Relaxed structures: CaCu2Si2N

In CaCu2Si2N, a fraction x of the Ca atoms was replaced by Ba. Every composition used one cell of 12 atoms with 2 of these sites, and the atoms and the lattice relaxed.

CaCu2Si2N (Fmmm), relaxed in r2SCAN (our DFT code):
{"group": "Fmmm", "cell": {"a": 5.374, "b": 5.382, "c": 12.174}, "sites": [["Ca", "4a", 0, 0, 0], ["Cu", "8f", 0.25, 0.25, 0.25], ["N", "4b", 0, 0, 0.5], ["Si", "8i", 0, 0, 0.3591]]}

CaCu2Si2N (Fmmm), relaxed in PBEsol (our DFT code):
{"group": "Fmmm", "cell": {"a": 5.335, "b": 5.343, "c": 12.201}, "sites": [["Ca", "4a", 0, 0, 0], ["Cu", "8f", 0.25, 0.25, 0.25], ["N", "4b", 0, 0, 0.5], ["Si", "8i", 0, 0, 0.3591]]}

CaCu2Si2N (Fmmm), relaxed in OFR2 (VASP):
{"group": "Fmmm", "cell": {"a": 5.347, "b": 5.354, "c": 12.2}, "sites": [["Ca", "4a", 0, 0, 0], ["Cu", "8f", 0.25, 0.25, 0.25], ["N", "4b", 0, 0, 0.5], ["Si", "8i", 0, 0, 0.3587]]}

CaCu2Si2N (Fmmm), relaxed in HSE06 (our DFT code):
{"group": "Fmmm", "cell": {"a": 5.399, "b": 5.404, "c": 12.235}, "sites": [["Ca", "4a", 0, 0, 0], ["Cu", "8f", 0.25, 0.25, 0.25], ["N", "4b", 0, 0, 0.5], ["Si", "8i", 0, 0, 0.3602]]}

CaCu2Si2N (Fmmm), relaxed in HSE12 (our DFT code):
{"group": "Fmmm", "cell": {"a": 5.391, "b": 5.394, "c": 12.236}, "sites": [["Ca", "4a", 0, 0, 0], ["Cu", "8f", 0.25, 0.25, 0.25], ["N", "4b", 0, 0, 0.5], ["Si", "8i", 0, 0, 0.3605]]}

CaCu2Si2N (Fmmm), relaxed in LDA (SIESTA):
{"group": "Fmmm", "cell": {"a": 5.285, "b": 5.293, "c": 12.112}, "sites": [["Ca", "4a", 0, 0, 0], ["Cu", "8f", 0.25, 0.25, 0.25], ["N", "4b", 0, 0, 0.5], ["Si", "8i", 0, 0, 0.3587]]}

BaCaCu4Si4N2 (Cmmm), relaxed in PBEsol (our DFT code):
{"group": "Cmmm", "cell": {"a": 5.556, "b": 11.993, "c": 5.553}, "sites": [["Ba", "2a", 0, 0, 0], ["Ca", "2c", 0, 0.5, 0.5], ["Cu", "8m", 0.25, 0.25, 0.2512], ["N", "2b", 0, 0.5, 0], ["N", "2d", 0, 0, 0.5], ["Si", "4i", 0, 0.3562, 0], ["Si", "4j", 0, 0.1436, 0.5]]}

BaCaCu4Si4N2 (Cmmm), relaxed in OFR2 (VASP):
{"group": "Cmmm", "cell": {"a": 5.567, "b": 11.996, "c": 5.57}, "sites": [["Ba", "2a", 0, 0, 0], ["Ca", "2c", 0, 0.5, 0.5], ["Cu", "8m", 0.25, 0.25, 0.2513], ["N", "2b", 0, 0.5, 0], ["N", "2d", 0, 0, 0.5], ["Si", "4i", 0, 0.3557, 0], ["Si", "4j", 0, 0.144, 0.5]]}

BaCaCu4Si4N2 (Cmmm), relaxed in HSE06 (our DFT code):
{"group": "Cmmm", "cell": {"a": 5.624, "b": 12.053, "c": 5.622}, "sites": [["Ba", "2a", 0, 0, 0], ["Ca", "2c", 0, 0.5, 0.5], ["Cu", "8m", 0.25, 0.25, 0.2513], ["N", "2b", 0, 0.5, 0], ["N", "2d", 0, 0, 0.5], ["Si", "4i", 0, 0.3577, 0], ["Si", "4j", 0, 0.1421, 0.5]]}

BaCaCu4Si4N2 (Cmmm), relaxed in HSE12 (our DFT code):
{"group": "Cmmm", "cell": {"a": 5.614, "b": 12.061, "c": 5.612}, "sites": [["Ba", "2a", 0, 0, 0], ["Ca", "2c", 0, 0.5, 0.5], ["Cu", "8m", 0.25, 0.25, 0.2512], ["N", "2b", 0, 0.5, 0], ["N", "2d", 0, 0, 0.5], ["Si", "4i", 0, 0.3582, 0], ["Si", "4j", 0, 0.1417, 0.5]]}

BaCaCu4Si4N2 (Cmmm), relaxed in LDA (SIESTA):
{"group": "Cmmm", "cell": {"a": 5.532, "b": 11.862, "c": 5.529}, "sites": [["Ba", "2a", 0, 0, 0], ["Ca", "2c", 0, 0.5, 0.5], ["Cu", "8m", 0.25, 0.25, 0.2515], ["N", "2b", 0, 0.5, 0], ["N", "2d", 0, 0, 0.5], ["Si", "4i", 0, 0.355, 0], ["Si", "4j", 0, 0.1447, 0.5]]}

BaCu2Si2N (Fmmm), relaxed in r2SCAN (our DFT code):
{"group": "Fmmm", "cell": {"a": 5.793, "b": 5.797, "c": 11.832}, "sites": [["Ba", "4a", 0, 0, 0], ["Cu", "8f", 0.25, 0.25, 0.25], ["N", "4b", 0, 0, 0.5], ["Si", "8i", 0, 0, 0.3542]]}

BaCu2Si2N (Fmmm), relaxed in PBEsol (our DFT code):
{"group": "Fmmm", "cell": {"a": 5.73, "b": 5.733, "c": 11.819}, "sites": [["Ba", "4a", 0, 0, 0], ["Cu", "8f", 0.25, 0.25, 0.25], ["N", "4b", 0, 0, 0.5], ["Si", "8i", 0, 0, 0.3539]]}

BaCu2Si2N (Fmmm), relaxed in HSE06 (our DFT code):
{"group": "Fmmm", "cell": {"a": 5.811, "b": 5.818, "c": 11.875}, "sites": [["Ba", "4a", 0, 0, 0], ["Cu", "8f", 0.25, 0.25, 0.25], ["N", "4b", 0, 0, 0.5], ["Si", "8i", 0, 0, 0.3555]]}

BaCu2Si2N (Fmmm), relaxed in HSE12 (our DFT code):
{"group": "Fmmm", "cell": {"a": 5.808, "b": 5.816, "c": 11.867}, "sites": [["Ba", "4a", 0, 0, 0], ["Cu", "8f", 0.25, 0.25, 0.25], ["N", "4b", 0, 0, 0.5], ["Si", "8i", 0, 0, 0.3558]]}

BaCu2Si2N (Fmmm), relaxed in LDA (SIESTA):
{"group": "Fmmm", "cell": {"a": 5.703, "b": 5.708, "c": 11.719}, "sites": [["Ba", "4a", 0, 0, 0], ["Cu", "8f", 0.25, 0.25, 0.25], ["N", "4b", 0, 0, 0.5], ["Si", "8i", 0, 0, 0.3529]]}
